Relaxed structures: Fm-3m Cs2ZrCl6(110) on Fm-3m PbSe(110)

1 cell of Cs2ZrCl6(110) on 3 of PbSe(110), with [1-10] along [1-1-2]; the film is strained by +3.2% and +3.2% in the plane and −1.4% along its normal. The learned potential PET-MAD placed the film on the substrate, for up to three pairs of terminations. DFT then relaxed up to 6 Å on each side of the interface, with the rest of the substrate held and the rest of the film rigid, and the same atoms of each slab alone.

The interface (30 Cl, 10 Cs, 33 Pb, 33 Se and 5 Zr atoms), relaxed in r2SCAN+rVV10:
111
Lattice="4.3452 6.145 0 -8.6904 6.145 0 0 0 56" pbc="T T F"
Se -0.003 2.986 7.029
Se -4.348 9.132 7.029
Se -0.003 9.132 7.029
Pb 0.002 0.197 7.066
Pb -4.344 6.342 7.066
Pb 0.002 6.342 7.066
Pb -2.175 3.083 8.972
Pb 2.17 3.083 8.972
Se -6.516 6.138 8.997
Se -2.171 6.138 8.997
Se 2.174 6.138 8.997
Pb -2.175 9.228 8.972
Pb 0.001 0.026 11.38
Se 0.002 3.039 11.381
Pb -4.344 6.171 11.38
Pb 0.001 6.171 11.38
Se -4.343 9.184 11.381
Se 0.002 9.185 11.381
Pb -2.173 3.072 13.462
Pb 2.173 3.073 13.462
Se -6.518 6.145 13.462
Se -2.173 6.145 13.462
Se 2.173 6.145 13.462
Pb -2.173 9.217 13.462
Pb 0 0 15.635
Se -4.345 3.072 15.635
Se 0 3.072 15.635
Pb -4.345 6.145 15.635
Pb 0 6.145 15.635
Se -4.345 9.217 15.635
Pb -2.173 3.072 17.807
Pb 2.173 3.073 17.807
Se -6.518 6.145 17.807
Se -2.173 6.145 17.807
Se 2.173 6.145 17.807
Pb -2.173 9.217 17.807
Pb 0 0 19.98
Se -4.345 3.072 19.98
Se 0 3.072 19.98
Pb -4.345 6.145 19.98
Pb 0 6.145 19.98
Se -4.345 9.217 19.98
Pb -2.173 3.072 22.153
Pb 2.173 3.073 22.153
Se -6.518 6.145 22.153
Se -2.173 6.145 22.153
Se 2.173 6.145 22.153
Pb -2.173 9.217 22.153
Pb -4.352 6.05 24.233
Pb 0.004 6.055 24.229
Se -4.353 9.262 24.211
Pb -4.343 12.201 24.234
Se -4.346 3.116 24.254
Se 0.018 3.121 24.256
Pb -2.143 3.01 26.598
Se -6.525 6.126 26.628
Se -2.197 6.121 26.62
Se 2.206 6.122 26.591
Pb -2.237 9.163 26.618
Pb -6.482 9.156 26.68
Se -4.392 3.106 28.453
Pb -0.003 5.928 28.503
Pb -4.343 12.117 28.539
Se 0.047 3.106 28.578
Pb -4.337 5.871 28.569
Se -4.33 9.285 28.705
Cl -1.874 4.928 31.115
Cl 0.713 7.797 31.395
Cs -2.587 7.973 32.78
Cl -0.58 2.075 32.876
Zr -2.691 3.369 32.866
Cl -4.792 4.699 32.854
Cs 1.538 4.897 32.946
Cl -1.689 4.895 34.574
Cl -3.85 10.984 34.644
Cl -5.818 8.107 34.661
Cl 0.737 8.173 34.747
Cs -0.441 1.854 36.432
Cl 1.842 4.821 36.45
Cs -4.846 4.968 36.424
Cl -2.782 8.128 36.409
Zr -4.81 9.545 36.423
Cl -5.831 8.107 38.16
Cl -3.79 10.982 38.16
Cl -1.613 4.831 38.274
Cl 0.683 8.109 38.277
Cl -0.612 1.967 40.017
Zr -2.64 3.4 40.016
Cl -4.67 4.827 40.016
Cs 1.684 4.953 40.017
Cs -2.619 7.989 40.015
Cl -1.618 4.837 41.755
Cl 0.687 8.107 41.756
Cl -5.835 8.109 41.873
Cl -3.786 10.976 41.87
Cs -0.454 1.854 43.623
Cl 1.858 4.837 43.585
Cs -4.82 4.946 43.625
Cl -2.792 8.106 43.585
Zr -4.81 9.545 43.605
Cl -1.642 4.794 45.435
Cl -5.809 8.132 45.382
Cl 0.706 8.125 45.439
Cl -3.807 10.956 45.381
Cs 1.526 5.064 47.105
Cs -2.454 7.871 47.096
Cl -0.62 1.953 47.188
Cl -4.666 4.82 47.19
Zr -2.642 3.39 47.262
Cl -1.592 4.87 48.902
Cl 0.658 8.054 48.904

The strained slab of Fm-3m Cs2ZrCl6(110) alone (30 Cl, 10 Cs and 5 Zr atoms), relaxed in r2SCAN+rVV10:
45
Lattice="4.3452 6.145 0 -8.6904 6.145 0 0 0 32" pbc="T T F"
Cl -1.586 4.876 7.125
Cl 0.659 8.054 7.126
Cl -0.614 1.96 8.849
Zr -2.636 3.393 8.758
Cl -4.66 4.825 8.849
Cs 1.522 5.067 8.933
Cs -2.444 7.871 8.938
Cl -1.636 4.806 10.59
Cl -5.809 8.13 10.634
Cl 0.71 8.127 10.592
Cl -3.803 10.96 10.632
Cs -0.446 1.853 12.4
Cl 1.859 4.836 12.429
Cs -4.821 4.948 12.399
Cl -2.783 8.11 12.43
Zr -4.806 9.546 12.409
Cl -5.826 8.109 14.145
Cl -3.786 10.984 14.144
Cl -1.609 4.833 14.259
Cl 0.687 8.111 14.262
Cl -0.608 1.969 16.002
Zr -2.635 3.402 16.001
Cl -4.665 4.83 16
Cs 1.688 4.955 16.002
Cs -2.615 7.992 16
Cl -1.613 4.839 17.74
Cl 0.692 8.109 17.741
Cl -5.83 8.111 17.858
Cl -3.782 10.978 17.855
Cs -0.449 1.856 19.608
Cl 1.863 4.839 19.57
Cs -4.816 4.948 19.61
Cl -2.787 8.108 19.57
Zr -4.806 9.547 19.59
Cl -1.637 4.796 21.42
Cl -5.805 8.134 21.367
Cl 0.711 8.127 21.424
Cl -3.802 10.958 21.366
Cs 1.531 5.066 23.09
Cs -2.449 7.873 23.081
Cl -0.616 1.955 23.173
Zr -2.637 3.392 23.247
Cl -4.662 4.822 23.175
Cl -1.588 4.872 24.887
Cl 0.663 8.056 24.889
